Relaxed crystal structures

LiPtBi2 (P-3m1), relaxed in r2SCAN:
{"group": "P-3m1", "cell": {"a": 4.387, "c": 5.59}, "sites": [["Li", "1a", 0, 0, 0], ["Pt", "1b", 0, 0, 0.5], ["Bi", "2d", "1/3", "2/3", 0.2799]]}

Li2Pt2H3 (Pmmm), relaxed in r2SCAN:
{"group": "Pmmm", "cell": {"a": 6.251, "b": 2.892, "c": 3.54}, "sites": [["Pt", "2i", 0.2772, 0, 0], ["H", "1a", 0, 0, 0], ["H", "2j", 0.2734, 0, 0.5], ["Li", "1g", 0, 0.5, 0.5], ["Li", "1h", 0.5, 0.5, 0.5]]}

Li2Pt2H3 (Cmmm), relaxed in r2SCAN:
{"group": "Cmmm", "cell": {"a": 6.228, "b": 7.071, "c": 2.877}, "sites": [["Pt", "4g", 0.2795, 0, 0], ["H", "2a", 0, 0, 0], ["H", "4e", 0.25, 0.25, 0], ["Li", "4j", 0, 0.2281, 0.5]]}

Li2Pt2H3 (Cmmm), relaxed in r2SCAN:
{"group": "Cmmm", "cell": {"a": 6.242, "b": 5.802, "c": 3.534}, "sites": [["Pt", "4g", 0.2745, 0, 0], ["H", "2a", 0, 0, 0], ["H", "4h", 0.2759, 0, 0.5], ["Li", "4j", 0, 0.2374, 0.5]]}
